Relaxed structures from a DFT study of an O vacancy near the interface of HfO2/SiO2 on Si(001)

They can include metastable forms and reference structures, such as a clean host or a free molecule. Learned potentials proposed many of the starting structures, and made any amorphous part.

A periodic cell (H8Hf66O259Si244), relaxed in HSE06:
577
Lattice="10.8885 10.8885 0 -10.8885 10.8885 0 1.0762 -0.3654 37.9438" pbc="T T T"
O -2.56 8.106 0.211
O -8.027 13.608 0.156
O 2.862 13.608 0.156
O -2.56 18.995 0.211
Si -1.419 9.26 0.263
Si -6.851 14.733 0.289
Si 4.038 14.732 0.288
Si -1.418 20.149 0.262
Si 1.602 1.723 0.421
Si 2.012 7.049 0.371
Si -6.776 9.384 0.428
Si 4.112 9.385 0.428
Si 1.602 12.611 0.421
Si 2.012 17.937 0.37
Si -3.68 6.968 0.498
Si -3.679 17.857 0.497
Si -1.705 3.568 0.62
Si -3.376 12.679 0.578
Si 7.511 12.679 0.577
Si -1.704 14.457 0.62
Si 0.251 8.143 1.545
Si 0.251 19.031 1.544
Si -8.053 10.937 1.622
Si 2.835 10.937 1.623
Si 3.031 5.456 1.715
Si -5.247 8.188 1.748
Si 5.642 8.188 1.748
Si -2.4 10.898 1.714
Si 8.488 10.898 1.713
Si -5.21 13.664 1.662
Si 5.678 13.664 1.661
Si 3.031 16.344 1.714
Si -2.573 5.381 1.802
Si -2.573 16.27 1.801
Si 0.108 2.757 1.856
Si 0.108 13.645 1.856
Si -1.095 6.789 2.993
Si -9.355 9.528 2.996
Si 1.534 9.529 2.997
Si -3.848 9.566 3.046
Si 7.041 9.566 3.046
Si -6.611 12.262 2.978
Si 4.277 12.262 2.978
Si -1.094 17.678 2.993
Si 1.566 4.154 3.066
Si -6.542 6.795 3.123
Si 4.347 6.795 3.123
Si 1.566 15.042 3.066
Si -1.099 1.286 3.189
Si -3.959 4.103 3.157
Si -1.099 12.175 3.189
Si -3.958 14.992 3.157
Si -2.534 2.703 4.432
Si 0.219 5.484 4.436
Si -7.971 8.185 4.381
Si -2.476 8.16 4.367
Si 2.918 8.186 4.381
Si -5.252 10.911 4.381
Si 5.636 10.911 4.381
Si -7.954 13.624 4.374
Si -2.534 13.591 4.432
Si 2.934 13.624 4.374
Si 0.219 16.373 4.436
Si -2.476 19.048 4.366
Si -5.241 5.463 4.532
Si -10.626 10.831 4.491
Si 0.262 10.831 4.492
Si -5.24 16.351 4.532
Si -1.15 4.086 5.766
Si 4.257 4.077 5.798
Si -3.825 6.831 5.797
Si 1.574 6.84 5.774
Si -6.597 9.538 5.755
Si -1.146 9.492 5.79
Si 4.292 9.538 5.755
Si -3.901 12.248 5.774
Si 6.988 12.247 5.775
Si -9.277 12.255 5.781
Si 1.612 12.255 5.781
Si -1.15 14.975 5.766
Si 4.257 14.965 5.798
Si -3.825 17.719 5.797
Si 1.574 17.729 5.774
Si -1.146 20.38 5.79
Si 0.219 2.724 7.124
Si 2.916 5.468 7.129
Si -5.221 8.187 7.13
Si 5.668 8.187 7.13
Si -2.519 10.882 7.106
Si 8.369 10.881 7.106
Si -5.245 13.614 7.133
Si 0.219 13.612 7.124
Si 5.643 13.613 7.133
Si 2.915 16.357 7.129
Si -2.49 5.444 7.156
Si 0.213 8.154 7.159
Si -7.931 10.902 7.152
Si 2.958 10.902 7.153
Si -2.49 16.332 7.156
Si 0.213 19.042 7.158
Si -1.167 1.357 8.466
Si -3.883 4.078 8.489
Si 1.567 4.111 8.481
Si -6.588 6.806 8.482
Si -1.139 6.802 8.528
Si 4.301 6.806 8.483
Si -9.312 9.525 8.489
Si -3.855 9.543 8.493
Si 1.578 9.525 8.49
Si 7.034 9.542 8.494
Si -1.166 12.246 8.466
Si -6.568 12.263 8.515
Si 4.32 12.263 8.516
Si -3.883 14.967 8.489
Si 1.566 14.999 8.482
Si -1.138 17.69 8.528
Si 2.96 2.78 9.828
Si -7.93 8.178 9.849
Si 0.175 10.865 9.819
Si 11.063 10.864 9.819
Si -2.534 13.592 9.845
Si 8.353 13.591 9.845
Si 2.959 13.669 9.828
Si -5.235 5.442 9.852
Si 0.216 5.438 9.876
Si 5.655 5.442 9.853
Si -2.516 8.173 9.868
Si 2.959 8.178 9.85
Si 8.373 8.172 9.87
Si -5.188 10.909 9.86
Si 5.701 10.908 9.861
Si 0.216 16.326 9.877
Si 1.568 1.375 11.061
Si 1.569 12.263 11.061
Si -1.198 4.081 11.184
Si -3.896 6.813 11.208
Si 1.592 6.817 11.207
Si 6.996 6.811 11.212
Si -6.527 9.531 11.187
Si 4.364 9.529 11.19
Si -1.197 14.969 11.186
Si 1.592 17.706 11.207
Si 4.323 4.101 11.261
Si -1.176 9.534 11.253
Si 9.712 9.534 11.254
Si -3.855 12.243 11.277
Si 7.033 12.242 11.278
Si 4.322 14.99 11.261
Si 0.179 2.65 12.418
Si -7.915 10.971 12.39
Si 2.975 10.97 12.391
Si 0.181 13.538 12.42
Si -2.546 5.459 12.561
Si 2.972 5.513 12.594
Si -5.201 8.178 12.621
Si 0.226 8.169 12.566
Si 5.692 8.176 12.625
Si -5.204 13.615 12.649
Si 5.682 13.615 12.648
Si -2.542 16.346 12.567
Si 2.972 16.403 12.594
Si 0.227 19.059 12.567
Si -2.551 10.846 12.686
Si 8.337 10.844 12.688
Si 1.535 4.04 13.691
Si -9.214 9.603 13.731
Si 1.676 9.599 13.729
Si 1.537 14.929 13.692
Si -1.154 6.813 13.916
Si -6.606 12.201 13.917
Si -1.093 12.205 13.913
Si 4.284 12.2 13.919
Si 9.793 12.207 13.912
Si -1.148 17.701 13.92
Si -6.631 6.922 14.037
Si 4.262 6.916 14.037
Si -3.867 15.004 14.018
Si 7.017 15.009 14.012
Si -3.878 9.476 14.139
Si 7.015 9.473 14.145
Si 0.568 0.184 15.149
Si 2.624 2.519 15.054
Si 0.049 5.176 15.05
Si 0.571 11.067 15.148
Si 2.624 13.406 15.054
Si 0.056 16.065 15.056
Si -2.158 2.963 15.171
Si -7.602 8.779 15.207
Si 3.288 8.77 15.202
Si -5.784 10.402 15.217
Si 5.105 10.397 15.218
Si -2.148 13.85 15.177
Si -5.03 5.767 15.301
Si 5.864 5.763 15.304
Si -2.642 7.842 15.453
Si 8.254 7.838 15.461
O 1.568 1.394 15.589
O -1.044 4.079 15.649
O 1.568 12.281 15.586
O -1.038 14.97 15.653
O -3.821 6.762 15.756
O 7.072 6.761 15.754
H 0.833 5.798 16.138
H 0.841 16.684 16.145
O 3.044 3.338 16.392
O 3.036 14.224 16.395
O 0.333 10.246 16.549
O -2.68 13.081 16.515
O 8.181 13.081 16.502
O 0.325 21.138 16.549
H -5.504 10.829 16.618
H 5.381 10.823 16.62
O 5.135 5.404 16.716
O 2.505 8.646 16.669
O 5.121 16.292 16.707
O 2.507 19.555 16.677
O -1.97 8.1 16.938
O -1.964 18.967 16.951
Si 1.304 9.359 17.518
Si 1.298 20.26 17.523
Si 2.59 3.396 17.942
Si 2.59 14.273 17.947
O -4.402 14.426 17.873
O 6.484 14.445 17.88
O -0.848 5.929 17.983
Si -3.01 13.611 18.005
Si 7.867 13.614 17.996
O -0.822 16.806 18.006
O 1.075 4.004 18.079
O 1.076 14.875 18.103
Si -5.559 15.526 18.113
Si 5.319 15.536 18.11
Si -1.091 7.517 18.182
O 0.349 8.252 18.206
Si -1.077 18.393 18.194
O 0.353 19.143 18.21
O -1.661 3.488 18.478
O 2.672 12.786 18.548
O -1.662 14.383 18.513
O 3.838 4.208 18.616
Si -0.386 4.51 18.638
O -8.224 12.801 18.55
O 3.835 15.09 18.617
O -8.921 10.276 18.685
O 1.99 10.255 18.677
Si -0.374 15.392 18.676
O -3.42 12.401 18.967
O 7.457 12.407 18.963
O 5.971 5.543 19.293
O -4.948 5.571 19.286
Si 2.068 11.648 19.502
Si -8.827 11.667 19.51
O -1.86 7.766 19.617
O -1.842 18.623 19.633
O 0.56 1.288 19.881
O 0.554 12.136 19.854
O -4.243 10.084 19.959
O 6.669 10.088 19.979
O -0.186 4.751 20.211
Si -3.36 11.429 20.24
Si 7.531 11.452 20.249
O -0.161 15.635 20.251
O -1.768 11.116 20.421
O 9.125 11.17 20.44
Si -4.527 5.2 20.806
Si -4.523 16.086 20.824
O -7.962 11.507 20.857
O 2.925 11.501 20.855
Si -0.502 1.055 21.049
Si -0.508 11.904 21.02
O -3.088 4.546 21.096
Si -1.702 8.003 21.216
O -3.081 15.472 21.179
Si -1.664 18.869 21.228
Hf -4.913 8.812 21.29
Hf 5.995 8.812 21.302
O -5.634 15.06 21.44
O 5.247 15.07 21.432
O -4.538 6.673 21.5
O 6.329 6.677 21.5
O -0.548 8.961 21.627
O -3.808 12.09 21.634
O 7.068 12.113 21.638
O -0.538 19.873 21.607
O 3.238 5.79 21.672
O 3.213 16.675 21.667
Hf -1.191 4.486 21.822
O -0.896 13.296 21.835
O -0.866 2.436 21.891
O -6.761 8.252 21.856
O 4.142 8.261 21.88
Hf -1.165 15.327 21.857
O 7.857 8.531 22.022
O -3.054 8.569 22.023
O -1.589 6.59 22.061
O -1.511 17.471 22.103
O 2.829 3.179 22.176
Si 3.867 4.397 22.2
O 1.549 7.737 22.152
O 2.808 14.077 22.175
Si 3.859 15.289 22.192
O 1.53 18.613 22.16
O 0.155 0.312 22.331
O 0.158 11.192 22.315
Si 3.008 7.221 22.372
Si 2.996 18.108 22.366
O -5.486 10.276 22.573
O 5.415 10.277 22.578
Hf 3.126 11.94 22.769
Hf -7.768 11.954 22.771
Hf 0.688 9.266 23.132
Hf 0.685 20.16 23.129
O 0.371 4.825 23.151
Hf -3.329 6.655 23.319
O -8.303 9.986 23.274
O 2.591 9.984 23.282
Hf -3.317 17.52 23.295
Hf -4.32 11.755 23.52
Hf 6.564 11.763 23.525
O -6.01 12.842 23.568
O 4.871 12.849 23.564
O 1.575 1.846 23.728
O 1.581 12.715 23.724
O -4.438 5.033 23.825
O 3.819 15.52 23.842
O -4.432 15.912 23.834
Hf -0.465 1.577 23.945
O 3.826 4.627 23.853
O -2.052 4.89 23.944
Hf -0.462 12.486 23.917
O -2.042 15.77 23.927
O 3.339 7.239 24.044
O -5.025 7.632 24.039
O 5.872 7.623 24.033
O -2.495 12.912 23.987
O 8.392 12.901 24.004
O 3.338 18.138 24.035
Hf -6.458 9.221 24.126
Hf 4.442 9.212 24.125
Hf 1.83 3.857 24.181
Hf 1.819 14.722 24.15
Hf -0.481 6.059 24.726
O 0.557 7.857 24.661
O 10.624 10.647 24.729
O -0.262 10.662 24.721
Hf -0.494 16.954 24.694
O 0.539 18.766 24.66
O -2.18 7.461 24.778
O -2.207 18.341 24.773
O -4.679 10.178 24.892
O 6.215 10.177 24.892
Hf 5.035 5.943 24.993
Hf -3.4 14.516 25.017
Hf 7.48 14.523 25.015
Hf 5.02 16.83 24.986
O -7.186 11.236 25.068
O 3.708 11.24 25.07
O 0.104 3.088 25.263
O 0.11 13.963 25.275
O 1.369 16.41 25.311
O 1.359 5.51 25.454
O -4.32 12.587 25.52
O 6.552 12.593 25.522
Hf -6.363 13.098 25.705
Hf 4.514 13.102 25.705
O 2.704 3.028 25.894
O 2.689 13.925 25.884
O -5.316 14.913 25.938
O 5.563 14.922 25.932
Hf 2.146 7.338 26.008
O -7.201 8.789 26.021
O 3.704 8.793 26.025
Hf 2.131 18.231 25.985
O -4.212 6.293 26.329
O 6.678 6.289 26.338
O 3.741 6.045 26.507
O -2.285 9.785 26.514
O 8.6 9.786 26.514
O 3.715 16.929 26.493
O -1.121 6.015 26.602
O -1.093 16.902 26.581
Hf -2.602 7.599 26.779
Hf 8.288 7.596 26.772
Hf 10.517 10.45 26.783
Hf -0.366 10.452 26.772
Hf -4.065 10.666 26.751
Hf 6.819 10.663 26.752
O 1.449 0.793 26.86
O -2.922 3.776 26.911
O 1.273 9.139 26.868
Hf -7.878 10.489 26.911
Hf 3.016 10.486 26.913
O 1.454 11.674 26.856
O -2.913 14.663 26.912
O 1.27 20.033 26.868
O -0.969 1.476 27.047
O -0.966 12.359 27.059
Hf 0.926 2.73 27.163
Hf 0.927 13.606 27.159
O -6.207 11.81 27.346
O 4.676 11.816 27.349
O -4.392 8.849 27.562
O 6.498 8.845 27.561
Hf -4.395 4.941 27.897
Hf -4.389 15.823 27.901
O -0.927 7.945 28.019
O 1.893 17.786 28.035
O -0.925 18.839 28.008
O 1.933 6.921 28.064
O -0.516 3.933 28.201
O -3.64 12.049 28.181
O 7.248 12.049 28.178
O -0.51 14.82 28.2
O 2.229 3.806 28.321
O 2.229 14.692 28.314
Hf -2.025 13.408 28.383
Hf 8.858 13.407 28.378
Hf 3.369 5.489 28.492
O -2.88 6.193 28.546
O -5.992 14.589 28.477
O 4.893 14.593 28.474
Hf 3.356 16.379 28.483
O -2.861 17.074 28.534
Hf -0.947 5.877 28.745
Hf -0.928 16.766 28.73
O -5.695 6.425 28.833
O 5.209 6.418 28.847
O -8.12 9.72 28.869
O 2.765 9.732 28.873
O -0.272 10.343 28.86
O 10.611 10.343 28.865
Hf 0.82 8.528 28.97
Hf 0.82 19.417 28.966
Hf -5.305 12.785 29.204
Hf 5.582 12.789 29.201
O 0.914 1.886 29.361
Hf -5.132 8.358 29.39
Hf 5.76 8.356 29.391
O 0.916 12.772 29.362
O -3.601 14.372 29.413
O 7.285 14.373 29.41
O 5.392 10.506 29.647
O -5.5 10.504 29.65
O -7.171 12.411 29.899
O 3.719 12.416 29.901
O 0.166 6.951 30.108
O 0.167 17.846 30.104
Hf 2.349 2.99 30.203
Hf 2.347 13.882 30.199
O -1.63 12.772 30.267
O 9.256 12.773 30.264
O 2.887 5.124 30.376
O -3.525 8.233 30.379
O 7.369 8.232 30.376
O 2.876 16.02 30.369
Hf -7.297 10.381 30.524
Hf 3.597 10.385 30.525
Hf -0.005 11.386 30.577
Hf 10.883 11.39 30.579
O -1.353 4.657 30.766
O -1.35 15.543 30.763
O -6.481 8.503 30.9
O 4.411 8.505 30.9
O 0.897 9.371 30.878
O 0.904 20.263 30.875
O -5.04 13.39 31.247
O 5.85 13.39 31.246
Hf -2.966 14.144 31.401
Hf 7.92 14.143 31.399
O 1.934 0.861 31.607
O 1.933 11.746 31.606
O 1.061 3.701 31.666
O 1.064 14.589 31.668
Si -3.18 8.424 31.942
Si 7.712 8.423 31.941
Si -0.308 4.507 31.977
Si -0.306 15.395 31.975
O 3.51 3.404 32.06
O -3.82 4.933 32.095
Hf 0.268 7.877 32.137
O 3.514 14.299 32.052
O -3.819 15.821 32.096
Hf 0.272 18.768 32.135
O -1.72 7.861 32.191
O -1.716 18.752 32.191
O 2.399 7.228 32.259
O -3.425 9.967 32.328
O 7.465 9.966 32.325
O -1.012 10.995 32.273
O 9.877 10.997 32.274
O 2.4 18.119 32.259
Hf 2.515 5.203 32.459
Si -6.065 13.496 32.515
Si 4.823 13.498 32.511
Hf 2.517 16.093 32.457
O 0.353 5.826 32.614
O -3.07 12.611 32.636
O 7.819 12.611 32.635
O 0.354 16.717 32.609
O -7.685 9.854 32.7
O 3.205 9.854 32.701
O -4.379 7.603 32.764
O 6.512 7.603 32.762
Si 8.411 11.15 32.928
Si -2.477 11.15 32.929
O -6.65 12.02 32.881
O 4.235 12.023 32.878
O 4.734 5.97 32.952
Hf -6.831 7.971 32.963
Hf 4.056 7.969 32.962
Si -8.157 11.375 32.995
Si 2.73 11.374 32.995
O 4.732 16.858 32.952
O -1.104 3.602 33.095
Si -4.508 5.954 33.103
Si 6.381 5.955 33.103
O -1.104 14.492 33.094
O 0.29 8.717 33.933
O -5.465 14.2 33.855
O 5.422 14.199 33.854
O 0.292 19.607 33.932
O 1.914 0.79 34.316
O 1.913 11.678 34.316
O 2.442 5.224 34.419
O 2.441 16.113 34.417
O -3.702 5.851 34.516
O -3.701 16.741 34.517
O -2.62 10.968 34.552
O 8.267 10.967 34.551
Si -0.898 3.443 34.752
O 3.418 7.638 34.819
Si -0.897 14.333 34.751
O 3.418 18.526 34.819
O 0.625 2.888 35.104
O 0.624 13.776 35.104
O 3.486 2.526 35.344
O -1.261 4.911 35.306
O -1.629 7.462 35.255
O -2.089 13.399 35.271
O 3.485 13.415 35.343
O 8.8 13.397 35.271
O -1.259 15.801 35.306
O -1.628 18.351 35.254
Si 2.448 6.473 35.44
Si -0.136 8.139 35.367
Si -5.778 13.677 35.382
Si 5.109 13.677 35.381
Si 2.448 17.361 35.439
Si -0.135 19.029 35.366
Si 1.956 1.95 35.458
Si -2.407 6.063 35.486
O -4.683 12.462 35.52
O 6.205 12.461 35.518
Si 1.955 12.838 35.457
Si -2.406 16.952 35.486
Si -3.071 12.138 35.567
Si 7.816 12.137 35.567
O 0.941 6.994 35.73
O 0.942 17.883 35.729
O -0.087 9.215 36.613
O -5.454 14.676 36.63
O 5.434 14.676 36.629
O -0.086 20.105 36.612
O 1.874 1.25 36.915
O 2.872 5.908 36.904
O 1.873 12.138 36.915
O 2.872 16.796 36.903
O -3.031 6.002 36.983
O -3.03 16.892 36.983
O -2.739 11.683 37.07
O 8.148 11.682 37.07
H -0.152 3.628 37.234
H -5.053 9.592 37.162
H 5.835 9.592 37.162
H -0.15 14.516 37.234
O -6.784 7.889 37.899
O 4.104 7.89 37.9
